Relaxed structures: amorphous C40Si37N23 at 2.770 g/cm³

A learned potential made each cell by melting and quenching, and DFT then relaxed it at 0 K.

A cell of the glass, at a fixed density (C39N22Si36), relaxed in r2SCAN+rVV10:
97
Lattice="10.2333 0 0 0 10.2333 0 0 0 10.2333" pbc="T T T"
N 0.29 4.563 0.147
C 3.087 0.827 0.22
C 3.922 3.245 0.211
N 6.334 7.794 0.379
Si 9.895 2.933 0.624
C 0.745 8.954 0.563
C 3.78 6.401 0.721
C 2.648 7.064 0.838
C 3.453 2.161 0.888
N 6.384 5.003 1.027
Si 4.438 4.724 1.232
N 8.876 6.854 1.196
C 1.675 7.88 1.164
N 8.177 9.613 1.155
Si 1.728 0.215 1.392
N 7.127 2.061 1.364
Si 9.887 5.432 1.533
Si 7.158 6.657 1.496
Si 9.445 8.509 1.495
C 0.621 1.701 1.589
C 9.094 3.865 2.145
Si 7.444 0.536 2.176
Si 7.319 3.522 2.312
N 5.733 0.088 2.451
C 4.872 0.868 2.697
N 0.697 5.866 2.84
Si 3.613 2.24 2.877
C 0.592 2.266 2.897
C 4.081 4.19 2.919
Si 1.181 7.489 2.979
C 2.607 0.108 3.129
N 10.011 8.551 3.12
N 7.07 6.75 3.219
C 10.003 3.329 3.288
N 8.171 0.51 3.733
Si 1.471 1.228 4.13
C 4.291 5.275 4.136
Si 0.295 4.826 4.18
Si 5.652 6.556 4.236
C 6.831 3.27 4.254
N 2.303 7.546 4.255
N 4.989 8.159 4.314
Si 3.342 8.938 4.279
Si 9.385 9.572 4.351
Si 4.961 3.611 4.497
Si 8.115 6.898 4.754
Si 7.327 1.524 4.932
C 3.742 2.248 4.944
N 9.106 5.501 4.886
N 0.427 0.205 5.084
Si 2.837 6.088 5.089
N 1.632 4.87 5.271
N 8.617 8.467 5.433
N 5.982 0.605 5.494
Si 7.847 4.451 5.509
C 2.295 2.103 5.578
Si 5.488 9.191 5.618
C 6.74 6.067 5.739
C 3.709 9.57 6.005
Si 4.382 1.045 6.156
Si 1.322 0.536 6.499
C 8.338 1.829 6.477
Si 1.917 3.679 6.516
C 8.625 3.192 6.783
N 6.39 8.594 6.915
C 3.068 6.662 7.027
Si 8.055 9.192 6.986
C 8.676 0.721 7.276
Si 6.464 6.91 7.329
C 1.748 6.413 7.541
Si 3.188 8.568 7.488
C 0.432 3.005 7.563
C 3.546 4.256 7.554
C 3.961 5.557 7.701
C 0.668 1.642 7.902
C 1.65 9.515 7.892
C 4.055 1.354 8.002
C 0.661 6.107 8.011
C 9.333 3.401 8.13
C 9.615 0.977 8.513
C 5.208 6.019 8.46
C 7.924 7.031 8.477
C 8.591 8.393 8.611
Si 2.313 0.937 8.701
Si 4.425 3.04 8.667
Si 9.764 5.048 8.928
N 4.241 8.723 8.935
N 6.192 3.207 8.986
C 8.113 5.777 8.991
Si 0.099 9.317 9.007
Si 4.619 0.15 9.342
C 8.979 2.27 9.267
Si 6.521 4.872 9.33
N 6.356 0.333 9.604
Si 7.137 1.96 9.798
Si 4.868 7.352 9.785
Si 7.299 9.121 9.974

A cell of the glass, at a fixed density (C41N24Si38), relaxed in r2SCAN+rVV10:
103
Lattice="10.4358 0 0 0 10.4358 0 0 0 10.4358" pbc="T T T"
C 0.695 8.708 0.062
N 6.264 2.493 0.263
Si 1.68 2.372 0.381
C 6.753 5.815 0.387
Si 7.441 0.216 0.639
C 1.407 9.872 0.6
C 7.464 6.944 0.796
Si 3.893 4.856 0.915
N 3.457 2.869 0.982
N 4.069 8.336 1.001
Si 9.268 2.577 1.172
Si 4.649 9.962 1.245
N 8.896 0.912 1.256
C 5.805 5.066 1.448
N 0.543 2.748 1.677
Si 6.462 3.314 1.841
Si 1.288 6.857 1.817
N 6.256 10.218 1.818
C 2.888 5.867 2.177
Si 1.947 9.979 2.336
N 3.542 0.317 2.376
N 8.15 3.277 2.362
C 10.044 6.434 2.385
Si 8.351 7.247 2.408
Si 3.672 7.531 2.441
N 8.555 8.93 2.601
Si 3.813 1.998 2.671
Si 9.324 0.038 2.753
N 5.435 2.52 3.034
N 2.103 8.302 2.967
Si 5.908 5.857 3.211
Si 0.932 2.158 3.325
Si 7.25 9.951 3.279
C 0.634 0.294 3.439
C 10.05 5.653 3.513
N 4.996 7.396 3.467
N 2.612 2.534 3.796
C 7.591 6.235 3.892
Si 8.714 3.523 4.026
Si 2.587 5.658 4.067
C 8.827 5.371 4.282
C 0.819 5.454 4.283
N 10.279 2.844 4.473
Si 5.866 3.074 4.677
C 5.331 4.837 4.677
C 6.506 9.499 4.821
Si 1.816 8.601 4.856
C 0.69 10.09 4.864
Si 5.116 8.341 4.95
N 7.539 2.914 5.163
C 3.842 4.855 5.17
C 3.56 9.262 5.231
Si 3.203 3.122 5.369
C 0.752 6.037 5.549
Si 6.551 5.964 5.662
C 2.019 6.885 5.67
N 4.753 2.394 5.809
Si 9.358 6.086 6.037
C 7.116 9.899 6.003
C 0.096 0.427 6.07
Si 0.298 2.39 6.136
C 3.262 9.887 6.315
C 5.247 7.09 6.358
N 1.976 2.982 6.585
Si 3.583 6.17 6.595
Si 7.975 3.439 6.794
Si 8.771 10.26 6.789
C 7.781 5.257 6.98
Si 8.876 7.989 7.073
C 6.207 9.724 7.14
N 9.666 3.149 7.273
Si 5.334 2.058 7.4
C 2.804 10.343 7.489
Si 1.094 0.247 7.597
C 5.458 0.285 7.626
Si 5.865 8.036 7.826
N 6.866 2.741 7.903
Si 2.666 3.498 8.178
C 3.333 5.287 8.319
C 7.411 5.85 8.326
C 7.543 7.324 8.314
N 4.141 2.6 8.605
Si 4.175 10.07 8.703
C 8.487 10.376 8.67
N 4.407 8.359 8.806
Si 10.192 3.704 8.894
C 0.069 5.5 9.134
C 0.448 0.6 9.176
N 1.409 3.226 9.347
C 9.713 10.212 9.343
Si 7.23 3.366 9.483
C 6.927 5.189 9.475
C 7.398 9.824 9.549
C 3.644 5.653 9.631
C 0.7 6.384 9.716
Si 8.088 8.121 9.91
N 8.938 3.163 9.998
Si 3.492 7.51 9.984
C 9.859 8.93 10.007
N 4.376 0.414 10.237
Si 4.589 2.099 10.187
C 1.344 0.599 10.32
C 1.435 7.4 10.432

A cell of the glass, at a fixed density (C39N22Si36), relaxed in r2SCAN+rVV10:
97
Lattice="10.2333 0 0 0 10.2333 0 0 0 10.2333" pbc="T T T"
Si 5.425 3.127 0.209
Si 8.087 8.079 0.176
Si 0.853 8.565 0.427
C 4.231 9.843 0.396
C 5.47 9.123 0.582
N 9.025 4.026 0.81
Si 7.65 5.125 0.763
C 1.81 2.27 0.942
C 6.903 2.331 0.949
N 4.127 3.889 1.138
Si 1.274 6.318 1.149
C 1.966 0.808 1.27
C 9.241 0.951 1.41
Si 5.137 5.236 1.423
C 4.186 6.708 1.816
Si 8.637 2.692 1.863
Si 7.847 10.129 1.946
Si 3.605 0.381 2.035
C 2.839 6.773 2.043
Si 2.96 3.152 2.143
C 8.108 8.227 2.053
C 6.72 5.096 2.305
Si 5.203 8.22 2.264
C 0.74 8.842 2.264
Si 0.449 0.387 2.444
N 0.048 6.071 2.462
N 3.951 1.855 2.825
Si 9.71 7.69 2.825
C 6.92 7.88 3.036
Si 2.337 8.314 3.052
C 3.943 9.202 3.131
N 9.394 3.164 3.413
C 1.96 3.989 3.47
Si 0.201 4.641 3.497
C 7.286 0.282 3.563
Si 6.792 6.168 3.672
N 0.158 0.621 4.166
C 6.757 1.385 4.242
Si 4.919 1.722 4.239
Si 7.647 8.914 4.384
N 9.385 8.064 4.579
N 1.988 8.613 4.736
Si 9.436 1.981 4.822
C 2.261 3.742 4.796
C 5.238 6.362 4.965
N 7.72 5.881 5.119
C 4.604 7.437 5.121
C 4.823 3.25 5.214
N 0.097 5.304 5.157
Si 3.674 9.102 5.163
Si 0.508 9.407 5.161
N 4.304 0.508 5.311
C 7.555 1.982 5.253
C 3.526 3.597 5.448
Si 9.24 6.546 5.609
Si 0.907 4.114 6.127
Si 6.407 5.396 6.109
C 7.116 8.929 6.067
C 7.112 2.801 6.332
C 5.789 3.566 6.337
C 10.152 2.534 6.503
C 0.323 9.764 6.877
Si 4.014 0.638 7.016
N 3.662 9.157 7.028
Si 3.194 3.407 7.235
C 7.032 9.388 7.188
N 2.663 1.745 7.266
N 9.29 6.965 7.286
Si 0.982 1.148 7.408
Si 8.595 2.858 7.542
N 1.895 4.556 7.512
N 6.679 5.928 7.704
C 4.957 3.708 7.789
Si 0.05 8.32 7.931
C 5.316 1.254 8.136
Si 8.332 5.92 8.316
N 1.594 7.504 8.268
N 9.069 4.323 8.412
Si 3.195 8.221 8.362
Si 6.695 0.208 8.6
Si 5.27 5.414 8.603
Si 2.106 5.877 8.6
C 5.288 2.541 8.721
N 3.832 6.462 8.654
C 8.114 1.52 8.931
C 0.921 1.073 9.328
C 9.543 8.881 9.628
Si 9.464 0.528 9.814
Si 0.01 4.018 9.79
C 3.192 9.58 9.778
C 7.244 2.109 9.899
C 1.074 2.42 10.015
N 1.198 5.29 10.006
N 8.185 6.428 9.96
N 6.005 4.855 10.115
C 6.633 9.242 10.066
C 1.825 10.224 10.185

A cell of the glass, at a fixed density (C41N24Si38), relaxed in r2SCAN+rVV10:
103
Lattice="10.4358 0 0 0 10.4358 0 0 0 10.4358" pbc="T T T"
Si 9.386 1.403 0.008
Si 6.297 6.787 0.01
C 9.073 7.561 0.194
C 0.601 0.547 0.313
N 2.413 6.037 0.456
C 8.101 6.461 0.697
Si 3.242 7.58 0.676
N 3.265 1.772 0.802
N 1.108 3.566 0.927
Si 0.492 8.003 0.882
Si 8.878 9.34 0.917
C 6.195 0.851 1.232
Si 7.098 3.848 1.168
Si 1.609 1.923 1.301
C 5.198 3.803 1.363
C 5.047 6.851 1.399
C 0.172 9.822 1.365
C 8.137 5.392 1.601
Si 1.822 4.999 1.67
C 6.374 9.841 1.693
Si 7.92 1.84 1.862
Si 4.744 1.962 1.859
C 3.385 8.866 2.06
Si 5.166 8.506 2.223
C 7.728 9.606 2.239
Si 4.746 5.248 2.46
C 0.28 7.139 2.57
C 0.506 5.8 2.668
N 1.043 1.6 2.948
N 3.042 5.15 2.936
C 2.668 9.523 3.017
Si 0.945 10.264 3.045
C 8.07 8.677 3.228
Si 8.645 4.674 3.265
N 4.784 1.576 3.507
C 8.596 2.708 3.544
Si 0.07 2.809 3.826
C 0.085 4.842 3.782
Si 9.736 8.149 3.845
C 5.803 8.645 3.916
C 7.09 8.124 4.067
C 5.643 5.069 4.183
C 7.175 5.048 4.455
N 0.223 9.502 4.469
Si 2.724 5.73 4.558
C 7.66 2.624 4.745
Si 3.389 9.136 4.68
Si 5.463 0.91 4.863
N 3.215 7.377 4.998
C 5.26 9.389 5.002
C 0.875 5.222 5.07
N 7.197 1.317 5.191
Si 7.571 6.792 5.191
N 9.264 7.177 5.196
C 7.178 3.777 5.314
C 5.011 4.566 5.383
C 0.496 2.909 5.719
C 3.657 4.62 5.73
N 2.499 10.029 5.937
C 1.107 4.157 6.022
Si 0.88 9.405 6.122
Si 0.04 6.571 6.233
C 6.043 3.982 6.331
N 4.787 1.171 6.545
C 0.073 1.901 6.484
N 1.201 7.783 6.634
Si 6.061 8.685 6.649
Si 7.91 0.881 6.719
N 6.674 6.993 6.663
Si 2.939 7.528 6.734
C 9.821 0.91 6.989
Si 3.624 0.026 7.217
N 7.49 9.654 7.207
Si 2.603 4.327 7.281
Si 5.631 2.424 7.404
Si 6.587 5.467 7.542
C 4.311 8.715 7.504
C 10.385 10.056 7.651
N 7.326 2.076 7.812
N 8.209 4.939 7.979
C 3.112 6.183 8.01
Si 9.462 6.103 8.269
Si 8.788 9.221 8.363
N 2.829 0.478 8.677
C 2.134 3.289 8.716
Si 8.127 3.335 8.715
C 4.387 6.56 8.672
C 4.807 7.996 8.68
N 4.77 2.642 8.891
C 5.451 5.652 9.117
N 8.97 7.626 9.09
N 0.328 5.443 9.197
Si 1.373 10.068 9.206
Si 1.76 6.454 9.334
Si 3.228 2.039 9.418
N 9.603 2.807 9.425
Si 0.67 3.758 9.616
C 5.853 8.403 9.55
N 7.018 3.621 9.93
Si 5.339 3.937 9.894
C 1.709 8.247 9.866
N 8.367 10.232 9.866
Si 6.473 10.081 10.196

A cell of the glass, at a fixed density (C39N22Si36), relaxed in r2SCAN+rVV10:
97
Lattice="10.2333 0 0 0 10.2333 0 0 0 10.2333" pbc="T T T"
N 8.424 6.188 0.195
N 0.005 1.246 0.283
Si 8.676 0.42 0.427
N 5.719 7.122 0.454
N 2.454 6.532 0.599
C 5.463 0.618 0.865
N 6.722 3.448 0.95
N 8.538 8.93 0.862
C 2.598 0.356 0.984
Si 5.1 4.023 1.307
Si 0.998 1.136 1.747
Si 4.029 1.166 1.784
Si 8.938 5.86 1.818
N 8.258 1.325 1.899
N 4.004 2.892 1.985
Si 5.932 6.71 2.1
Si 7.826 3.001 2.211
N 9.17 4.172 2.237
Si 1.805 6.572 2.225
N 0.043 6.987 2.203
Si 9.625 8.61 2.287
N 5.068 5.283 2.532
Si 2.492 9.477 2.475
N 7.584 6.521 2.648
N 2.876 7.842 2.852
C 0.698 9.856 2.934
N 3.728 0.277 3.239
Si 2.826 3.433 3.19
C 1.75 4.988 3.16
N 5.702 7.993 3.234
C 1.342 2.294 3.345
Si 8.239 0.57 3.441
Si 0.196 3.9 3.441
N 8.37 9.023 3.518
Si 7.289 7.717 3.847
C 6.894 2.836 3.873
Si 4.182 7.965 4.002
C 6.952 1.521 4.236
Si 5.026 5.015 4.327
C 0.634 0.102 4.491
C 1.591 1.388 4.635
C 3.617 3.886 4.845
Si 3.437 0.558 4.935
C 9.439 0.615 4.885
C 6.423 3.85 4.941
Si 2.177 5.112 5.017
C 9.714 4.263 5.195
C 4.46 6.57 5.284
C 2.925 6.714 5.549
N 7.732 7.598 5.484
C 3.684 8.983 5.484
Si 8.499 9.222 5.546
C 2.517 8.011 5.767
Si 6.75 0.872 5.928
C 0.578 4.707 5.9
C 9.436 1.556 6.007
Si 4.928 3.091 5.977
C 4.815 1.25 6.081
Si 7.982 3.962 6.114
Si 1.139 9.249 6.096
C 5.246 7.321 6.328
Si 0.958 1.803 6.476
C 4.801 8.628 6.462
C 8.174 2.073 6.711
N 9.782 8.835 6.686
Si 7.002 6.978 6.961
N 1.797 0.338 7.057
C 4.601 0.626 7.442
C 7.605 5.297 7.522
C 5.111 9.531 7.517
N 5.197 3.623 7.617
Si 1.101 4.689 7.644
C 8.759 1.517 7.981
C 2.839 5.279 7.951
C 1.168 2.886 8.061
Si 2.974 0.833 8.314
Si 9.229 8.913 8.312
C 7.54 8.037 8.446
C 3.054 6.501 8.498
C 2.58 2.549 8.571
Si 3.756 3.836 8.559
Si 6.315 4.417 8.588
Si 6.587 9.647 8.576
C 8.268 0.358 8.725
N 0.292 5.702 8.768
Si 8.874 5.305 8.993
Si 9.969 2.348 9.167
C 0.546 8.458 9.275
Si 1.453 6.866 9.374
C 1.485 9.327 9.538
C 8.656 3.559 9.56
C 2.494 10.102 9.82
C 7.325 3.667 9.94
N 4.706 4.694 9.93
Si 4.116 6.422 10.054
Si 7.497 7.621 10.229
C 5.917 10.193 10.172

A cell of the glass, at a fixed density (C41N24Si38), relaxed in r2SCAN+rVV10:
103
Lattice="10.4358 0 0 0 10.4358 0 0 0 10.4358" pbc="T T T"
C 1.001 7.854 0.117
C 6.656 8.906 0.271
C 2.928 5.159 0.567
Si 6.643 5.754 0.567
Si 9.701 0.813 0.89
C 1.792 4.536 0.948
N 3.329 9.908 0.947
N 6.023 1.051 1.114
Si 4.278 0.968 1.179
Si 4.324 6.089 1.295
C 7.447 8.38 1.376
N 9.347 2.44 1.464
N 5.54 4.832 1.491
Si 0.757 7.372 1.864
C 8.74 8.756 1.875
C 7.173 7.017 2.044
C 9.406 7.56 2.265
Si 3.383 8.824 2.297
C 9.458 10.04 2.268
N 4.404 7.405 2.424
Si 1.122 5.252 2.538
C 8.498 6.547 2.598
Si 6.362 1.536 2.734
C 4.557 1.724 3
N 7.208 3.103 2.968
Si 5.847 4.154 2.978
C 1.81 8.343 2.976
Si 8.99 3.021 3.076
C 4.492 3.076 3.385
Si 5.826 7.167 3.425
Si 0.586 9.6 3.393
C 3.692 0.755 3.535
C 10.021 4.605 3.464
N 4.101 9.834 3.487
C 8.907 5.621 3.663
Si 8.616 0.233 3.905
N 6.915 0.456 3.936
C 2.486 1.238 4.079
N 5.572 5.536 4.098
C 1.293 0.564 4.243
C 2.059 5.767 4.198
N 9.263 1.843 4.332
C 3.615 3.426 4.371
C 2.583 2.557 4.636
Si 2.01 7.626 4.748
N 5.91 8.096 4.923
C 10.225 8.871 4.906
Si 0.792 4.603 4.96
Si 3.558 5.123 5.02
C 8.349 5.633 4.983
Si 4.532 9.182 5.016
C 9.062 9.514 5.195
Si 0.26 1.577 5.309
Si 6.679 5.219 5.403
C 1.473 2.982 5.502
Si 6.469 0.778 5.603
N 3.362 8.166 5.742
C 0.775 8.393 5.82
N 4.904 0.121 5.947
C 6.176 3.691 6.219
C 9.134 5.598 6.235
C 6.46 2.406 6.38
C 0.032 5.341 6.377
Si 6.196 7.789 6.688
C 3.708 5.34 6.753
N 7.496 0.273 6.937
Si 8.606 9.429 6.925
N 6.417 6.03 7.045
N 0.614 1.129 7.126
Si 0.984 9.646 7.194
Si 1.885 2.436 7.272
N 7.793 8 7.271
Si 5.24 4.643 7.402
Si 3.306 7.996 7.53
Si 4.242 0.077 7.578
N 3.454 1.769 7.621
Si 8.149 6.381 7.607
Si 1.15 5.375 7.813
C 2.901 6.135 7.837
Si 7.094 1.607 7.938
C 5.04 8.603 7.899
N 9.898 9.571 8.025
C 2.56 9.641 8.236
N 1.474 3.709 8.392
Si 9.93 0.691 8.772
N 5.665 1.007 8.874
N 4.78 3.946 8.931
Si 4.314 2.28 9.006
C 8.538 2.053 9.084
C 8.86 5.758 9.232
C 10.422 5.79 9.266
Si 3.798 5.354 9.382
Si 5.556 8.119 9.584
Si 0.706 4.042 9.933
C 0.466 6.923 9.907
Si 2.332 0.123 10.023
C 8.448 0.699 9.95
C 5.134 6.485 10.079
N 0.657 0.698 10.158
C 8.165 5.035 10.195
Si 6.764 0.221 10.261
N 3.398 1.656 10.314
Si 9.044 3.347 10.395
